Relaxed structures from a DFT study of these cases:
- bulk polar (Pca21) HfO2; stress-free
- bulk cubic perovskite LaNiO3; stress-free
- a shorted capacitor of polar (Pca21) HfO2 (001) between NiO2-ended LaNiO3(001) electrodes; 8 cation planes thick, cubic perovskite LaNiO3 strained to fit the film, abrupt single-domain model

They can include metastable forms, forms that only their symmetry keeps from distorting, and reference structures, such as a clean host or a free molecule. Many lattices were held, and may come from another functional. Learned potentials proposed many of the starting structures, and made any amorphous part.

A periodic stack of film and electrode (16 Hf, 6 La, 8 Ni and 54 O atoms), relaxed in r2SCAN+rVV10 with its third lattice vector free:
84
Lattice="0 5.0118 0 -5.2214 0 0 1.6376 -0.0005 34.4096" pbc="T T T"
O -1.765 1.059 0.721
O -4.376 1.449 0.72
O -1.195 3.597 1.126
O -3.806 3.922 1.127
Hf -5.059 2.569 2.41
Hf -2.448 4.949 2.41
O -0.712 0.912 3.172
O -3.324 1.594 3.171
O -1.414 3.567 3.657
O -4.025 3.95 3.658
Hf -2.789 2.594 4.946
Hf -0.179 4.922 4.946
O -1.927 0.896 5.655
O -4.537 1.608 5.656
O -1.231 3.555 6.2
O -3.842 3.962 6.2
Hf 0.165 2.592 7.466
Hf -2.446 4.924 7.466
O -0.692 0.888 8.161
O -3.303 1.616 8.161
O -1.39 3.553 8.728
O -4.001 3.963 8.728
Hf -2.791 2.593 9.986
Hf -0.18 4.922 9.986
O -1.941 0.878 10.666
O -4.552 1.625 10.666
O -1.237 3.549 11.254
O -3.848 3.966 11.254
Hf 0.174 2.595 12.502
Hf -2.437 4.921 12.502
O -0.659 0.856 13.148
O -3.27 1.648 13.148
O -1.37 3.538 13.782
O -3.981 3.979 13.782
Hf -2.805 2.588 15.007
Hf -0.194 4.928 15.008
O -2.029 0.775 15.541
O 0.582 1.73 15.54
O -1.289 3.503 16.31
O -3.9 4.012 16.312
Hf 0.183 2.601 17.47
Hf -2.427 4.914 17.471
O -0.443 0.612 17.605
O -3.056 1.891 17.606
O -1.293 3.492 18.914
O -3.903 4.025 18.919
Ni -0.257 0.064 19.366
Ni -2.87 2.438 19.368
O -1.929 0.863 19.619
O 0.676 1.644 19.62
O -2.861 2.66 21.277
O -0.251 4.846 21.274
La -3.021 0.012 21.541
La -0.409 2.481 21.558
O -4.033 1.025 23.52
O 0.714 3.501 23.457
O -1.895 4.014 23.45
O -1.419 1.482 23.555
Ni -2.953 2.528 23.585
Ni -0.341 4.988 23.586
La -2.894 0.038 25.57
La -0.287 2.475 25.581
O -2.975 2.602 25.587
O -0.354 4.918 25.589
O 1.118 1.033 27.373
O -1.495 1.472 27.371
Ni -0.403 0.008 27.576
Ni -3.016 2.498 27.576
O 0.667 3.525 27.736
O -1.945 3.994 27.713
La -0.553 2.557 29.622
La -3.163 4.959 29.616
O -0.42 0.254 29.705
O -3.03 2.25 29.707
O 0.793 3.609 31.192
O -1.819 3.911 31.193
Ni -2.977 2.551 31.739
Ni -0.366 4.967 31.739
O 1.246 0.914 32.236
O -1.362 1.596 32.232
O -2.954 3.256 33.354
O -0.345 4.263 33.354
Hf -1.166 2.583 34.282
Hf 1.444 4.936 34.281
